Relaxed structures from a DFT study of Cl substituting for Al at the coincidence interface of Al-terminated θ-CuAl2(001) with Ti(0001)

They can include metastable forms and reference structures, such as a clean host or a free molecule. Learned potentials proposed many of the starting structures, and made any amorphous part.

A slab (Al59ClCu30Ti60, net moment 6.5 μB), relaxed in r2SCAN with the first 33 atoms held:
150
Lattice="6.0007 6.0007 0 -12.0015 6.0007 0 0 0 32.61" pbc="T T F"
Ti -7.492 8.605 13.248
Ti 0.922 6.165 13.272
Ti -0.301 1.353 13.446
Ti -3.84 4.972 13.382
Ti 3.599 5.186 13.503
Ti -0.138 8.637 13.491
Ti -2.746 9.723 13.536
Ti -0.957 4.064 13.693
Ti -9.323 6.45 13.74
Ti -4.796 7.582 13.754
Ti 1.766 3.114 14.02
Ti -6.548 5.341 14.112
Ti -2.065 6.854 14.126
Ti -3.009 1.9 14.181
Ti -5.499 10.45 14.173
Cu -2.578 4.207 15.581
Cu 0.561 7.338 15.555
Cu -8.02 9.751 15.587
Al -4.906 3.702 15.719
Cu -11.01 6.674 15.705
Al -6.831 7.6 15.739
Al 1.985 5.353 15.826
Al -0.518 2.738 15.978
Al -9.131 5.097 15.972
Al 4.624 6.164 15.962
Al -4.099 6.186 16.127
Cu -3.94 8.69 16.074
Al -1.425 8.85 16.081
Al -0.828 5.589 16.41
Cu -6.556 5.29 16.787
Al -9.556 8.259 16.788
Al -5.887 10.033 16.922
Al -3.26 1.994 16.977
Ti -2.145 5.584 6.493
Ti -7.031 4.199 6.625
Ti 2.477 6.783 6.65
Ti 1.3 1.803 6.701
Ti 0.709 4.711 6.695
Ti 5.416 5.876 6.687
Ti -7.882 7.081 6.693
Ti -3.023 8.303 6.706
Ti -5.912 8.98 6.74
Ti -3.983 3.6 6.794
Ti -1.339 2.504 7.037
Ti -9.727 4.929 7.019
Ti 3.449 3.721 7.105
Ti -0.162 7.316 7.093
Ti -4.887 6.175 7.161
Ti -5.761 3.295 8.896
Ti -1.037 4.471 8.862
Ti 3.782 5.664 8.857
Ti -6.854 5.792 8.935
Ti -3.251 2.194 9.023
Ti 1.503 3.342 8.953
Ti -9.433 6.826 8.951
Ti -2.109 6.992 8.963
Ti -4.588 8.093 9
Ti -5.666 10.605 8.954
Ti 1.139 6.02 9.184
Ti -7.257 8.429 9.25
Ti -2.455 9.677 9.191
Ti -0.116 1.258 9.267
Ti -3.658 4.855 9.353
Ti 3.293 3.898 11.037
Ti -0.284 7.497 10.978
Ti -1.502 2.716 11.236
Ti -9.888 5.051 11.23
Ti -5.098 6.324 11.204
Ti -6.714 4.166 11.437
Ti 2.922 6.585 11.379
Ti 0.681 4.22 11.47
Ti -1.817 5.381 11.462
Ti -7.741 6.627 11.468
Ti -10.268 7.713 11.486
Ti -5.463 8.986 11.488
Ti -6.549 11.444 11.509
Ti -4.185 3.029 11.553
Ti -2.936 7.877 11.588
Cu 3.399 4.49 17.823
Cu -5.545 7.427 17.819
Cu 0.264 1.407 17.892
Cu -2.707 4.453 17.907
Cu 0.328 7.386 17.903
Cu -2.441 10.139 17.982
Al -9.61 6.307 18.859
Al -7.697 8.319 18.959
Al -1.659 2.404 19.146
Al -4.7 3.421 19.118
Al 1.294 3.475 19.069
Al -3.662 6.419 19.098
Al -4.543 9.356 19.102
Al -6.596 5.385 19.23
Al -0.635 5.379 19.167
Al 2.381 6.408 19.156
Al -1.684 8.232 19.231
Al -6.543 11.333 19.174
Cu 3.376 4.379 20.242
Cu 0.385 1.391 20.264
Cu -8.648 4.416 20.322
Cu -2.667 4.405 20.298
Cu -5.674 7.447 20.269
Cu 0.378 7.4 20.323
Al -3.581 2.342 21.509
Al 2.378 2.389 21.466
Al -6.606 3.447 21.516
Al -0.604 3.457 21.495
Al -10.682 5.37 21.472
Al -4.72 5.38 21.471
Al 1.31 5.361 21.511
Al 4.322 6.434 21.483
Al -7.727 6.482 21.505
Al -1.686 6.463 21.513
Al -3.61 8.358 21.529
Al -6.611 9.465 21.472
Cu 0.341 1.396 22.67
Cu -8.661 4.408 22.704
Cu -2.661 4.417 22.67
Cu 3.354 4.423 22.68
Cu -5.662 7.427 22.674
Cu 0.368 7.415 22.74
Al -4.744 3.512 23.83
Al 1.289 3.455 23.819
Al -9.614 6.472 23.848
Al -3.601 6.504 23.829
Al -7.717 8.384 23.842
Al -4.765 9.524 23.835
Al -1.696 2.349 23.872
Al -6.63 5.404 23.861
Al -0.607 5.365 23.855
Al 2.413 6.447 23.904
Al -1.69 8.378 23.899
Al 5.286 5.452 23.992
Cu 0.357 1.448 25.105
Cu -2.683 4.426 25.078
Cu 3.28 4.392 25.145
Cu -5.676 7.459 25.13
Cu -8.675 4.428 25.164
Cu 0.362 7.412 25.218
Al -3.538 2.325 25.999
Al -6.535 3.571 26.097
Al 1.128 5.193 26.073
Al -4.703 5.412 26.093
Al -7.761 6.534 26.101
Al -1.754 6.453 26.121
Al -3.591 8.336 26.091
Al -6.62 9.523 26.112
Al -4.768 11.358 26.102
Al -0.727 3.379 26.215
Al -9.635 8.361 26.151
Cl -2.315 2.074 27.846

A slab (Al59ClCu30Ti60, net moment 6.5 μB), relaxed in r2SCAN with the first 33 atoms held:
150
Lattice="6.0007 6.0007 0 -12.0015 6.0007 0 0 0 32.61" pbc="T T F"
Ti -7.492 8.605 13.248
Ti 0.922 6.165 13.272
Ti -0.301 1.353 13.446
Ti -3.84 4.972 13.382
Ti 3.599 5.186 13.503
Ti -0.138 8.637 13.491
Ti -2.746 9.723 13.536
Ti -0.957 4.064 13.693
Ti -9.323 6.45 13.74
Ti -4.796 7.582 13.754
Ti 1.766 3.114 14.02
Ti -6.548 5.341 14.112
Ti -2.065 6.854 14.126
Ti -3.009 1.9 14.181
Ti -5.499 10.45 14.173
Cu -2.578 4.207 15.581
Cu 0.561 7.338 15.555
Cu -8.02 9.751 15.587
Al -4.906 3.702 15.719
Cu -11.01 6.674 15.705
Al -6.831 7.6 15.739
Al 1.985 5.353 15.826
Al -0.518 2.738 15.978
Al -9.131 5.097 15.972
Al 4.624 6.164 15.962
Al -4.099 6.186 16.127
Cu -3.94 8.69 16.074
Al -1.425 8.85 16.081
Al -0.828 5.589 16.41
Cu -6.556 5.29 16.787
Al -9.556 8.259 16.788
Al -5.887 10.033 16.922
Al -3.26 1.994 16.977
Ti -2.148 5.583 6.498
Ti -7.034 4.197 6.624
Ti 2.476 6.78 6.649
Ti 1.299 1.799 6.704
Ti 0.706 4.71 6.694
Ti 5.409 5.877 6.683
Ti -7.881 7.081 6.693
Ti -3.023 8.3 6.705
Ti -5.912 8.977 6.737
Ti -3.987 3.597 6.791
Ti -1.341 2.506 7.039
Ti -9.728 4.93 7.021
Ti 3.449 3.723 7.11
Ti -0.163 7.314 7.093
Ti -4.89 6.175 7.16
Ti -5.763 3.295 8.896
Ti -1.036 4.471 8.864
Ti 3.782 5.668 8.859
Ti -6.855 5.792 8.935
Ti -5.668 10.606 8.95
Ti -3.253 2.195 9.022
Ti 1.502 3.342 8.954
Ti -9.431 6.828 8.951
Ti -2.108 6.993 8.965
Ti -4.588 8.093 8.999
Ti 1.14 6.019 9.185
Ti -2.456 9.677 9.19
Ti -0.115 1.259 9.265
Ti -3.657 4.855 9.349
Ti -7.255 8.43 9.251
Ti 3.293 3.898 11.038
Ti -0.283 7.497 10.978
Ti -1.502 2.715 11.234
Ti -9.887 5.05 11.231
Ti -5.096 6.324 11.204
Ti -6.716 4.166 11.437
Ti 2.921 6.586 11.381
Ti 0.681 4.22 11.471
Ti -1.818 5.381 11.462
Ti -7.74 6.628 11.468
Ti -10.269 7.713 11.487
Ti -5.463 8.986 11.487
Ti -6.549 11.444 11.508
Ti -4.184 3.032 11.552
Ti -2.935 7.879 11.587
Cu 3.395 4.482 17.824
Cu -5.551 7.433 17.829
Cu 0.259 1.405 17.891
Cu -2.724 4.464 17.901
Cu 0.316 7.393 17.896
Cu -2.458 10.146 17.986
Al -9.619 6.315 18.884
Al -7.702 8.326 18.985
Al -1.666 2.406 19.137
Al -4.725 3.44 19.09
Al 1.291 3.469 19.069
Al -3.668 6.43 19.113
Al 2.375 6.403 19.14
Al -4.558 9.361 19.116
Al -6.626 5.418 19.231
Al -0.64 5.374 19.157
Al -1.7 8.237 19.219
Al -6.556 11.33 19.172
Cu 3.368 4.382 20.248
Cu 0.38 1.382 20.262
Cu -8.662 4.421 20.333
Cu -2.677 4.402 20.283
Cu 0.367 7.406 20.294
Cu -5.678 7.451 20.295
Al -3.588 2.346 21.466
Al -6.609 3.462 21.505
Al -0.605 3.466 21.474
Al -4.723 5.392 21.486
Al 1.303 5.354 21.488
Al 4.325 6.427 21.487
Al -7.723 6.496 21.513
Al -1.72 6.474 21.479
Al -9.615 8.383 21.451
Al -6.641 9.438 21.498
Al -4.707 11.353 21.505
Al -3.636 8.38 21.551
Cu 0.338 1.41 22.663
Cu -8.665 4.42 22.718
Cu -2.676 4.427 22.657
Cu 3.346 4.421 22.688
Cu -5.666 7.428 22.722
Cu 0.347 7.41 22.679
Al -1.713 2.382 23.81
Al -4.714 3.466 23.819
Al 1.29 3.472 23.813
Al -0.611 5.366 23.818
Al -9.563 6.534 23.797
Al -3.586 6.481 23.846
Al 2.388 6.49 23.839
Al -6.6 5.37 23.858
Al -1.685 8.372 23.857
Al -6.595 11.359 23.925
Al -7.587 8.509 24.036
Al -4.724 9.499 23.958
Cu 0.346 1.418 25.11
Cu -2.663 4.445 25.091
Cu 3.318 4.49 25.144
Cu 0.371 7.41 25.128
Cu -8.659 4.432 25.167
Cu -5.602 7.408 25.167
Al -3.635 2.453 26.114
Al -6.575 3.468 26.111
Al -0.641 3.465 26.091
Al -4.746 5.326 26.089
Al 1.222 5.287 26.077
Al -1.631 6.421 26.13
Al -7.721 6.549 26.085
Al 4.186 6.623 26.054
Al -3.457 8.252 26.082
Al -9.594 8.402 26.09
Al -10.432 5.67 26.291
Cl -5.223 10.938 28.138

A slab (Al59ClCu30Ti60, net moment 6.5 μB), relaxed in r2SCAN with the first 33 atoms held:
150
Lattice="6.0007 6.0007 0 -12.0015 6.0007 0 0 0 32.61" pbc="T T F"
Ti -7.492 8.605 13.248
Ti 0.922 6.165 13.272
Ti -0.301 1.353 13.446
Ti -3.84 4.972 13.382
Ti 3.599 5.186 13.503
Ti -0.138 8.637 13.491
Ti -2.746 9.723 13.536
Ti -0.957 4.064 13.693
Ti -9.323 6.45 13.74
Ti -4.796 7.582 13.754
Ti 1.766 3.114 14.02
Ti -6.548 5.341 14.112
Ti -2.065 6.854 14.126
Ti -3.009 1.9 14.181
Ti -5.499 10.45 14.173
Cu -2.578 4.207 15.581
Cu 0.561 7.338 15.555
Cu -8.02 9.751 15.587
Al -4.906 3.702 15.719
Cu -11.01 6.674 15.705
Al -6.831 7.6 15.739
Al 1.985 5.353 15.826
Al -0.518 2.738 15.978
Al -9.131 5.097 15.972
Al 4.624 6.164 15.962
Al -4.099 6.186 16.127
Cu -3.94 8.69 16.074
Al -1.425 8.85 16.081
Al -0.828 5.589 16.41
Cu -6.556 5.29 16.787
Al -9.556 8.259 16.788
Al -5.887 10.033 16.922
Al -3.26 1.994 16.977
Ti -2.147 5.583 6.497
Ti -7.033 4.196 6.624
Ti 2.478 6.781 6.649
Ti 1.3 1.802 6.702
Ti 0.709 4.71 6.694
Ti 5.413 5.877 6.684
Ti -7.881 7.081 6.692
Ti -3.024 8.3 6.705
Ti -5.912 8.977 6.738
Ti -3.985 3.598 6.791
Ti -1.34 2.507 7.039
Ti -9.728 4.929 7.022
Ti 3.451 3.722 7.109
Ti -0.161 7.314 7.094
Ti -4.889 6.175 7.161
Ti -5.761 3.296 8.896
Ti -1.034 4.472 8.864
Ti 3.783 5.668 8.859
Ti -6.855 5.791 8.934
Ti -3.252 2.195 9.022
Ti 1.504 3.342 8.954
Ti -9.431 6.828 8.951
Ti -2.107 6.994 8.964
Ti -4.587 8.094 8.999
Ti -5.669 10.605 8.951
Ti 1.141 6.02 9.185
Ti -2.455 9.676 9.191
Ti -0.114 1.258 9.265
Ti -3.655 4.854 9.35
Ti -7.255 8.429 9.251
Ti 3.294 3.899 11.037
Ti -0.282 7.498 10.978
Ti -1.5 2.716 11.233
Ti -9.887 5.051 11.231
Ti -5.096 6.324 11.202
Ti -6.715 4.166 11.437
Ti 2.922 6.587 11.381
Ti 0.682 4.221 11.471
Ti -1.816 5.381 11.461
Ti -7.739 6.627 11.468
Ti -10.267 7.714 11.486
Ti -5.462 8.985 11.487
Ti -6.548 11.444 11.509
Ti -4.184 3.031 11.552
Ti -2.934 7.879 11.587
Cu 3.39 4.487 17.817
Cu -5.543 7.423 17.826
Cu 0.256 1.402 17.886
Cu -2.732 4.462 17.907
Cu 0.326 7.385 17.902
Cu -2.452 10.146 17.983
Al -9.61 6.314 18.864
Al -7.696 8.312 18.955
Al -1.668 2.413 19.14
Al -4.715 3.427 19.116
Al 1.273 3.475 19.054
Al -3.664 6.422 19.125
Al 2.378 6.413 19.146
Al -4.551 9.354 19.11
Al -6.61 5.401 19.231
Al -0.661 5.385 19.167
Al -1.678 8.25 19.235
Al -6.553 11.33 19.161
Cu 0.377 1.382 20.245
Cu 3.364 4.376 20.223
Cu -8.65 4.403 20.33
Cu -2.68 4.402 20.31
Cu -5.672 7.441 20.29
Cu 0.368 7.397 20.317
Al 4.284 6.461 21.445
Al -9.607 8.351 21.419
Al -3.628 2.381 21.518
Al -6.588 3.465 21.544
Al -0.622 3.46 21.486
Al 1.285 5.342 21.482
Al -10.688 5.356 21.459
Al -4.71 5.392 21.512
Al -7.698 6.448 21.528
Al -1.71 6.444 21.516
Al -3.614 8.329 21.536
Al -6.623 9.437 21.463
Cu 0.335 1.405 22.631
Cu 3.344 4.408 22.633
Cu -8.661 4.402 22.711
Cu -2.678 4.415 22.715
Cu -5.67 7.411 22.72
Cu 0.346 7.405 22.718
Al -1.717 2.324 23.822
Al 1.309 3.436 23.794
Al -0.594 5.332 23.843
Al 2.39 6.431 23.833
Al -9.631 6.464 23.821
Al -1.754 8.308 23.831
Al -7.744 8.371 23.837
Al -4.735 9.477 23.845
Al -6.622 11.362 23.796
Al -4.746 3.468 23.958
Al -6.607 5.348 23.951
Al -3.751 6.339 24.044
Cu 0.315 1.403 25.078
Cu -2.644 4.336 25.143
Cu 3.34 4.386 25.097
Cu -8.666 4.394 25.156
Cu -5.742 7.441 25.165
Cu 0.327 7.396 25.166
Al -3.502 2.206 26.064
Al 2.292 2.406 26.127
Al -0.562 3.482 26.073
Al 1.296 5.311 26.09
Al -10.726 5.384 26.099
Al -1.775 6.423 26.09
Al 4.327 6.384 26.106
Al -7.882 6.575 26.068
Al -3.638 8.301 26.091
Al -6.569 9.541 26.084
Al -0.948 9.112 26.354
Cl -6.184 3.906 28.185

A slab (Al59ClCu30Ti60, net moment 6.5 μB), relaxed in r2SCAN with the first 33 atoms held:
150
Lattice="6.0007 6.0007 0 -12.0015 6.0007 0 0 0 32.61" pbc="T T F"
Ti -7.492 8.605 13.248
Ti 0.922 6.165 13.272
Ti -0.301 1.353 13.446
Ti -3.84 4.972 13.382
Ti 3.599 5.186 13.503
Ti -0.138 8.637 13.491
Ti -2.746 9.723 13.536
Ti -0.957 4.064 13.693
Ti -9.323 6.45 13.74
Ti -4.796 7.582 13.754
Ti 1.766 3.114 14.02
Ti -6.548 5.341 14.112
Ti -2.065 6.854 14.126
Ti -3.009 1.9 14.181
Ti -5.499 10.45 14.173
Cu -2.578 4.207 15.581
Cu 0.561 7.338 15.555
Cu -8.02 9.751 15.587
Al -4.906 3.702 15.719
Cu -11.01 6.674 15.705
Al -6.831 7.6 15.739
Al 1.985 5.353 15.826
Al -0.518 2.738 15.978
Al -9.131 5.097 15.972
Al 4.624 6.164 15.962
Al -4.099 6.186 16.127
Cu -3.94 8.69 16.074
Al -1.425 8.85 16.081
Al -0.828 5.589 16.41
Cu -6.556 5.29 16.787
Al -9.556 8.259 16.788
Al -5.887 10.033 16.922
Al -3.26 1.994 16.977
Ti -2.146 5.582 6.493
Ti -7.034 4.197 6.626
Ti 2.477 6.782 6.649
Ti 1.299 1.801 6.702
Ti 0.709 4.711 6.695
Ti 5.413 5.876 6.685
Ti -7.882 7.08 6.692
Ti -3.023 8.302 6.705
Ti -5.913 8.979 6.739
Ti -3.985 3.599 6.793
Ti -1.34 2.505 7.036
Ti -9.729 4.928 7.02
Ti 3.449 3.72 7.107
Ti -0.162 7.315 7.092
Ti -4.888 6.174 7.16
Ti -5.762 3.294 8.896
Ti -1.038 4.47 8.862
Ti 3.781 5.664 8.857
Ti -6.854 5.791 8.935
Ti -3.252 2.194 9.022
Ti 1.502 3.341 8.954
Ti -9.433 6.826 8.951
Ti -2.108 6.992 8.962
Ti -4.589 8.093 8.999
Ti -5.668 10.605 8.952
Ti 1.139 6.02 9.184
Ti -2.456 9.677 9.191
Ti -0.117 1.259 9.265
Ti -7.257 8.429 9.251
Ti -3.659 4.855 9.353
Ti 3.292 3.898 11.038
Ti -0.284 7.496 10.978
Ti -1.503 2.716 11.236
Ti -9.889 5.05 11.233
Ti -5.098 6.324 11.205
Ti -6.714 4.165 11.436
Ti 2.921 6.586 11.38
Ti 0.68 4.22 11.47
Ti -1.817 5.381 11.461
Ti -7.741 6.627 11.468
Ti -10.269 7.713 11.487
Ti -5.463 8.985 11.487
Ti -6.55 11.444 11.508
Ti -4.185 3.03 11.553
Ti -2.935 7.878 11.587
Cu 3.389 4.488 17.816
Cu -5.545 7.429 17.824
Cu 0.262 1.409 17.885
Cu -2.732 4.46 17.905
Cu 0.328 7.376 17.903
Cu -2.454 10.136 17.983
Al -9.608 6.314 18.862
Al -7.697 8.319 18.948
Al -1.666 2.412 19.133
Al -4.718 3.424 19.107
Al 1.282 3.485 19.053
Al -3.677 6.418 19.113
Al 2.387 6.41 19.145
Al -4.566 9.366 19.117
Al -6.609 5.398 19.232
Al -0.654 5.375 19.168
Al -1.683 8.234 19.228
Al -6.562 11.344 19.16
Cu 0.382 1.391 20.249
Cu 3.37 4.372 20.226
Cu -8.652 4.408 20.328
Cu -2.683 4.399 20.302
Cu -5.68 7.443 20.282
Cu 0.373 7.396 20.315
Al -9.617 8.371 21.445
Al -3.603 2.356 21.495
Al -6.61 3.444 21.53
Al -0.613 3.461 21.477
Al 1.299 5.343 21.478
Al -10.687 5.36 21.465
Al -4.72 5.385 21.504
Al 4.307 6.443 21.465
Al -7.716 6.467 21.518
Al -1.711 6.46 21.517
Al -3.624 8.355 21.533
Al -6.612 9.451 21.463
Cu 0.339 1.401 22.641
Cu 3.349 4.414 22.645
Cu -8.671 4.397 22.715
Cu -2.673 4.423 22.692
Cu -5.661 7.424 22.706
Cu 0.341 7.401 22.714
Al -1.708 2.341 23.82
Al 1.318 3.434 23.822
Al -0.584 5.325 23.835
Al -6.609 5.365 23.849
Al 2.41 6.444 23.84
Al -9.611 6.463 23.835
Al -7.713 8.369 23.841
Al -6.566 11.315 23.799
Al -4.712 3.453 23.858
Al -3.613 6.492 23.915
Al -1.722 8.355 23.924
Al -4.632 9.381 24
Cu 0.352 1.392 25.096
Cu -8.63 4.433 25.148
Cu -2.653 4.41 25.127
Cu 3.357 4.398 25.118
Cu -5.69 7.389 25.15
Cu 0.352 7.391 25.154
Al -3.541 2.303 26.08
Al -6.549 3.511 26.096
Al -0.583 3.455 26.07
Al -4.757 5.313 26.091
Al 1.265 5.283 26.07
Al -1.692 6.433 26.098
Al -7.739 6.486 26.138
Al 4.308 6.451 26.081
Al -9.594 8.335 26.106
Al -6.569 9.5 26.1
Al -4.719 11.339 26.102
Cl -2.335 7.065 28.046

A slab (Al59ClCu30Ti60, net moment 6.5 μB), relaxed in r2SCAN with the first 33 atoms held:
150
Lattice="6.0007 6.0007 0 -12.0015 6.0007 0 0 0 32.61" pbc="T T F"
Ti -7.492 8.605 13.248
Ti 0.922 6.165 13.272
Ti -0.301 1.353 13.446
Ti -3.84 4.972 13.382
Ti 3.599 5.186 13.503
Ti -0.138 8.637 13.491
Ti -2.746 9.723 13.536
Ti -0.957 4.064 13.693
Ti -9.323 6.45 13.74
Ti -4.796 7.582 13.754
Ti 1.766 3.114 14.02
Ti -6.548 5.341 14.112
Ti -2.065 6.854 14.126
Ti -3.009 1.9 14.181
Ti -5.499 10.45 14.173
Cu -2.578 4.207 15.581
Cu 0.561 7.338 15.555
Cu -8.02 9.751 15.587
Al -4.906 3.702 15.719
Cu -11.01 6.674 15.705
Al -6.831 7.6 15.739
Al 1.985 5.353 15.826
Al -0.518 2.738 15.978
Al -9.131 5.097 15.972
Al 4.624 6.164 15.962
Al -4.099 6.186 16.127
Cu -3.94 8.69 16.074
Al -1.425 8.85 16.081
Al -0.828 5.589 16.41
Cu -6.556 5.29 16.787
Al -9.556 8.259 16.788
Al -5.887 10.033 16.922
Al -3.26 1.994 16.977
Ti -2.15 5.582 6.499
Ti -7.035 4.196 6.624
Ti 2.476 6.779 6.648
Ti 1.297 1.799 6.703
Ti 0.706 4.708 6.694
Ti 5.408 5.877 6.681
Ti -7.883 7.081 6.691
Ti -3.023 8.299 6.705
Ti -5.912 8.975 6.737
Ti -3.988 3.597 6.789
Ti -1.342 2.507 7.039
Ti -9.729 4.928 7.021
Ti 3.45 3.722 7.109
Ti -0.163 7.313 7.094
Ti -4.891 6.175 7.16
Ti -5.763 3.296 8.896
Ti -1.035 4.471 8.865
Ti 3.782 5.667 8.859
Ti -6.857 5.791 8.934
Ti -5.67 10.606 8.948
Ti -3.254 2.195 9.021
Ti 1.503 3.341 8.954
Ti -9.432 6.827 8.951
Ti -2.108 6.993 8.966
Ti -4.588 8.093 8.998
Ti 1.14 6.019 9.184
Ti -2.456 9.677 9.191
Ti -0.116 1.259 9.264
Ti -3.657 4.854 9.348
Ti -7.256 8.429 9.251
Ti 3.293 3.898 11.038
Ti -0.283 7.497 10.979
Ti -1.502 2.715 11.234
Ti -9.888 5.051 11.232
Ti -5.096 6.324 11.201
Ti -6.716 4.166 11.437
Ti 2.921 6.587 11.381
Ti 0.68 4.221 11.469
Ti -1.818 5.381 11.46
Ti -7.74 6.628 11.467
Ti -10.269 7.713 11.485
Ti -5.463 8.985 11.486
Ti -6.55 11.444 11.507
Ti -4.184 3.032 11.552
Ti -2.935 7.879 11.587
Cu 3.391 4.487 17.821
Cu -5.548 7.43 17.825
Cu 0.264 1.408 17.89
Cu -2.735 4.461 17.901
Cu 0.324 7.385 17.898
Cu -2.453 10.139 17.985
Al -9.618 6.314 18.878
Al -7.696 8.32 18.97
Al -1.662 2.416 19.13
Al -4.727 3.441 19.102
Al 1.285 3.477 19.067
Al -3.671 6.421 19.107
Al 2.384 6.408 19.147
Al -4.563 9.361 19.113
Al -6.619 5.407 19.234
Al -0.66 5.378 19.161
Al -1.695 8.23 19.226
Al -6.551 11.337 19.166
Cu 3.374 4.379 20.238
Cu 0.371 1.392 20.26
Cu -8.659 4.409 20.334
Cu -2.683 4.397 20.29
Cu -5.674 7.446 20.287
Cu 0.372 7.396 20.304
Al -3.602 2.352 21.495
Al 2.363 2.387 21.452
Al -6.609 3.446 21.51
Al -0.607 3.459 21.484
Al 1.293 5.332 21.489
Al -10.683 5.378 21.484
Al -4.723 5.376 21.479
Al -1.701 6.444 21.509
Al 4.31 6.44 21.479
Al -7.743 6.493 21.517
Al -3.612 8.345 21.533
Al -6.622 9.448 21.479
Cu 0.346 1.409 22.669
Cu -8.663 4.414 22.715
Cu -2.67 4.413 22.675
Cu 3.336 4.404 22.669
Cu -5.676 7.414 22.702
Cu 0.345 7.398 22.697
Al -1.712 2.347 23.824
Al -0.568 5.31 23.826
Al 2.394 6.44 23.844
Al -3.602 6.464 23.85
Al -6.606 11.346 23.813
Al -4.71 3.45 23.859
Al -6.599 5.354 23.853
Al -9.611 6.484 23.902
Al -1.698 8.345 23.873
Al -7.734 8.359 23.892
Al -4.711 9.453 23.87
Al 1.381 3.365 23.963
Cu 0.318 1.372 25.107
Cu -2.653 4.392 25.121
Cu 3.365 4.42 25.12
Cu -8.655 4.41 25.159
Cu -5.673 7.409 25.154
Cu 0.356 7.388 25.152
Al -3.535 2.286 26.083
Al -6.556 3.495 26.094
Al -0.583 3.458 26.088
Al -4.722 5.336 26.096
Al 1.269 5.29 26.093
Al -1.713 6.443 26.105
Al 4.308 6.434 26.133
Al -7.724 6.469 26.106
Al -3.562 8.301 26.106
Al -6.573 9.519 26.092
Al -4.765 11.307 26.085
Cl -8.382 7.117 28.045
